Relaxed structures: P21/m TaS3(10-1) on Fd-3m Si(111)

2 cells of TaS3(10-1) on 8 of Si(111), with [010] along [1-21]; the film is strained by +2.8% and −0.7% in the plane and −0.2% along its normal. The learned potential PET-MAD placed the film on the substrate, for up to three pairs of terminations. DFT then relaxed up to 6 Å on each side of the interface, with the rest of the substrate held and the rest of the film rigid, and the same atoms of each slab alone.

The interface (8 H, 72 S, 128 Si and 24 Ta atoms), relaxed in r2SCAN+rVV10:
232
Lattice="0 6.6516 0 -15.3612 0 0 0 0 56" pbc="T T F"
H -15.35 0.006 6.993
H -11.509 0.006 6.993
H -7.669 0.006 6.993
H -3.829 0.006 6.993
H -13.43 3.332 6.993
H -9.589 3.332 6.993
H -5.749 3.332 6.993
H -1.909 3.332 6.993
Si -15.352 0.004 8.487
Si -11.512 0.004 8.487
Si -7.672 0.004 8.487
Si -3.832 0.004 8.487
Si -13.432 3.33 8.487
Si -9.592 3.33 8.487
Si -5.752 3.33 8.487
Si -1.911 3.33 8.487
Si -13.433 1.111 9.243
Si -9.593 1.111 9.243
Si -5.753 1.111 9.243
Si -1.913 1.111 9.243
Si -15.354 4.437 9.243
Si -11.513 4.437 9.243
Si -7.673 4.437 9.243
Si -3.833 4.437 9.243
Si -13.432 1.112 11.592
Si -9.591 1.112 11.592
Si -5.751 1.112 11.592
Si -1.911 1.112 11.592
Si -15.352 4.438 11.592
Si -11.512 4.438 11.592
Si -7.671 4.438 11.592
Si -3.831 4.438 11.592
Si -15.352 2.22 12.371
Si -11.511 2.22 12.371
Si -7.671 2.22 12.371
Si -3.831 2.22 12.371
Si -13.431 5.546 12.371
Si -9.591 5.546 12.371
Si -5.751 5.546 12.371
Si -1.911 5.546 12.371
Si -11.521 2.217 14.718
Si -7.681 2.217 14.718
Si -3.84 2.217 14.718
Si 0 2.217 14.718
Si -13.441 5.543 14.718
Si -9.601 5.543 14.718
Si -5.76 5.543 14.718
Si -1.92 5.543 14.718
Si -11.521 0 15.502
Si -7.681 0 15.502
Si -3.84 0 15.502
Si 0 0 15.502
Si -13.441 3.326 15.502
Si -9.601 3.326 15.502
Si -5.76 3.326 15.502
Si -1.92 3.326 15.502
Si -11.521 0 17.854
Si -7.681 0 17.854
Si -3.84 0 17.854
Si 0 0 17.854
Si -13.441 3.326 17.854
Si -9.601 3.326 17.854
Si -5.76 3.326 17.854
Si -1.92 3.326 17.854
Si -13.441 1.109 18.638
Si -9.601 1.109 18.638
Si -5.76 1.109 18.638
Si -1.92 1.109 18.638
Si -11.521 4.434 18.638
Si -7.681 4.434 18.638
Si -3.84 4.434 18.638
Si 0 4.434 18.638
Si -13.441 1.109 20.989
Si -9.601 1.109 20.989
Si -5.76 1.109 20.989
Si -1.92 1.109 20.989
Si -11.521 4.434 20.989
Si -7.681 4.434 20.989
Si -3.84 4.434 20.989
Si 0 4.434 20.989
Si -11.521 2.217 21.773
Si -7.681 2.217 21.773
Si -3.84 2.217 21.773
Si 0 2.217 21.773
Si -13.441 5.543 21.773
Si -9.601 5.543 21.773
Si -5.76 5.543 21.773
Si -1.92 5.543 21.773
Si -11.521 2.217 24.125
Si -7.681 2.217 24.125
Si -3.84 2.217 24.125
Si 0 2.217 24.125
Si -13.441 5.543 24.125
Si -9.601 5.543 24.125
Si -5.76 5.543 24.125
Si -1.92 5.543 24.125
Si -11.521 0 24.909
Si -7.681 0 24.909
Si -3.84 0 24.909
Si 0 0 24.909
Si -13.441 3.326 24.909
Si -9.601 3.326 24.909
Si -5.76 3.326 24.909
Si -1.92 3.326 24.909
Si -9.618 3.354 27.238
Si -7.698 6.639 27.211
Si -11.544 0.044 27.255
Si -0.028 0.01 27.303
Si -5.764 3.318 27.258
Si -1.881 3.276 27.291
Si -13.477 3.355 27.273
Si -3.806 6.641 27.287
Si -9.588 1.133 27.966
Si -5.788 1.073 27.963
Si -7.702 4.445 28.019
Si -3.802 4.389 27.993
Si -11.546 4.475 27.994
Si -13.468 1.145 28.07
Si -0.015 4.458 28.142
Si -1.915 1.087 28.234
Si -5.822 1.066 30.291
Si -9.571 1.195 30.288
Si -3.808 4.325 30.319
Si -11.516 4.526 30.326
Si -13.423 1.209 30.437
Si -7.739 4.495 30.368
Si -0.045 4.461 30.551
Si -1.882 1.014 30.709
Si -5.712 5.449 30.996
Si -3.915 2.083 31.111
Si -11.44 2.319 31.065
Si -7.683 2.301 31.113
Si -13.419 5.633 31.134
Si -9.647 5.689 31.139
Si -15.309 2.27 31.39
Si -2.037 5.387 31.443
S -5.014 1.505 32.924
S -5.334 4.864 33.061
S -10.492 2.743 33.2
S -10.486 6.07 33.154
S -7.677 2.747 33.3
S -13.07 6.079 33.389
S -7.707 6.217 33.446
S -12.706 2.837 33.458
S -15.181 2.737 33.625
S -2.353 4.818 33.591
S -15.119 6.164 33.898
S -2.401 1.401 34.177
Ta -4.087 3.097 34.531
Ta -9.075 4.455 34.517
Ta -9.099 1.185 34.557
Ta -4.155 6.403 34.567
Ta -13.765 1.319 35.113
Ta -13.793 4.366 35.112
S -11.273 1.183 35.79
S -5.569 1.358 35.782
S -11.259 4.51 35.782
S -5.505 4.653 35.854
S -0.571 1.226 36.333
S -8.614 2.845 36.339
S -0.636 4.474 36.271
S -8.673 6.138 36.344
S -3.202 2.884 36.911
S -13.482 6.161 36.898
S -3.175 6.195 36.912
S -13.44 2.849 37.022
Ta -10.88 2.871 37.619
Ta -10.88 6.197 37.619
Ta -0.617 2.871 38.14
Ta -0.617 6.197 38.14
Ta -4.552 1.197 38.184
Ta -4.552 4.522 38.184
S -6.387 2.864 38.689
S -6.387 6.189 38.689
S -9.666 1.203 39.052
S -9.666 4.529 39.052
S -2.172 1.197 39.226
S -2.172 4.523 39.226
S -11.737 1.219 39.309
S -11.737 4.545 39.309
S -14.666 1.209 39.378
S -14.666 4.535 39.378
S -4.83 2.851 40.046
S -4.83 6.177 40.046
S -7.614 1.213 41.657
S -7.614 4.539 41.657
S -13.125 2.854 42.317
S -13.125 6.18 42.317
S -0.712 2.865 42.389
S -0.712 6.19 42.389
S -10.261 2.87 42.475
S -10.261 6.196 42.475
S -2.777 2.856 42.649
S -2.777 6.182 42.649
S -6.051 1.197 43.01
S -6.051 4.523 43.01
Ta -7.881 2.864 43.52
Ta -7.881 6.19 43.52
Ta -11.821 1.203 43.555
Ta -11.821 4.529 43.555
Ta -1.565 1.199 44.083
Ta -1.565 4.525 44.083
S -14.407 1.199 44.72
S -14.407 4.525 44.72
S -9.133 1.201 44.854
S -9.133 4.527 44.854
S -3.9 1.202 45.205
S -3.9 4.528 45.205
S -11.877 2.864 45.436
S -11.877 6.19 45.436
S -6.652 2.862 45.789
S -6.652 6.187 45.789
S -1.371 2.863 45.904
S -1.371 6.189 45.904
Ta -14.221 2.862 46.541
Ta -14.221 6.188 46.541
Ta -7.901 1.2 47.124
Ta -3.95 2.867 47.097
Ta -7.901 4.526 47.124
Ta -3.95 6.192 47.097
S -9.725 2.863 47.661
S -9.725 6.189 47.661
S -12.991 1.197 47.968
S -12.991 4.522 47.968
S -15.061 1.202 48.25
S -5.515 1.201 48.15
S -15.061 4.528 48.25
S -5.515 4.527 48.15
S -2.64 1.202 48.324
S -2.64 4.527 48.324
S -8.153 2.865 48.998
S -8.153 6.191 48.998

The strained slab of P21/m TaS3(10-1) alone (72 S and 24 Ta atoms), relaxed in r2SCAN+rVV10:
96
Lattice="0 6.6516 0 -15.3612 0 0 0 0 30.24" pbc="T T F"
S -4.522 1.207 6.974
S -4.522 4.532 6.974
S -12.925 2.878 7.715
S -10.006 2.874 7.657
S -12.925 6.204 7.715
S -10.006 6.2 7.657
S -7.135 2.871 7.819
S -7.135 6.197 7.819
S -15.002 2.875 7.982
S -15.002 6.201 7.982
S -2.931 1.206 8.291
S -2.931 4.532 8.291
Ta -4.756 2.87 8.844
Ta -4.756 6.195 8.844
Ta -8.697 1.211 8.892
Ta -8.697 4.537 8.892
Ta -13.776 1.214 9.411
Ta -13.776 4.54 9.411
S -11.262 1.214 10.056
S -11.262 4.539 10.056
S -5.995 1.207 10.192
S -5.995 4.533 10.192
S -0.767 1.212 10.52
S -0.767 4.538 10.52
S -8.739 2.874 10.778
S -8.739 6.199 10.778
S -3.496 2.866 11.112
S -3.496 6.191 11.112
S -13.599 2.877 11.243
S -13.599 6.203 11.243
Ta -11.081 2.877 11.886
Ta -11.081 6.202 11.886
Ta -0.818 2.877 12.407
Ta -0.818 6.202 12.407
Ta -4.753 1.202 12.452
Ta -4.753 4.528 12.452
S -6.588 2.869 12.956
S -6.588 6.195 12.956
S -9.867 1.209 13.32
S -9.867 4.534 13.32
S -2.373 1.203 13.494
S -2.373 4.529 13.494
S -14.867 1.215 13.646
S -11.939 1.225 13.576
S -14.867 4.541 13.646
S -11.939 4.551 13.576
S -5.031 2.857 14.313
S -5.031 6.182 14.313
S -7.815 1.219 15.925
S -7.815 4.545 15.925
S -13.326 2.86 16.585
S -13.326 6.186 16.585
S -10.462 2.876 16.743
S -0.913 2.87 16.657
S -10.462 6.202 16.743
S -0.913 6.196 16.657
S -2.979 2.862 16.916
S -2.979 6.187 16.916
S -6.252 1.203 17.277
S -6.252 4.529 17.277
Ta -12.022 1.209 17.823
Ta -8.083 2.87 17.787
Ta -12.022 4.535 17.823
Ta -8.083 6.196 17.787
Ta -1.766 1.204 18.35
Ta -1.766 4.53 18.35
S -14.608 1.205 18.987
S -14.608 4.531 18.987
S -9.335 1.207 19.121
S -9.335 4.533 19.121
S -4.101 1.208 19.473
S -4.101 4.533 19.473
S -12.078 2.87 19.704
S -12.078 6.195 19.704
S -6.853 2.867 20.057
S -6.853 6.193 20.057
S -1.572 2.869 20.171
S -1.572 6.195 20.171
Ta -14.422 2.868 20.809
Ta -14.422 6.194 20.809
Ta -8.102 1.206 21.391
Ta -4.151 2.872 21.365
Ta -8.102 4.531 21.391
Ta -4.151 6.198 21.365
S -9.926 2.869 21.928
S -9.926 6.194 21.928
S -13.192 1.202 22.236
S -13.192 4.528 22.236
S -5.716 1.207 22.418
S -5.716 4.533 22.418
S -15.262 1.208 22.518
S -15.262 4.533 22.518
S -2.841 1.207 22.591
S -2.841 4.533 22.591
S -8.354 2.871 23.266
S -8.354 6.196 23.266
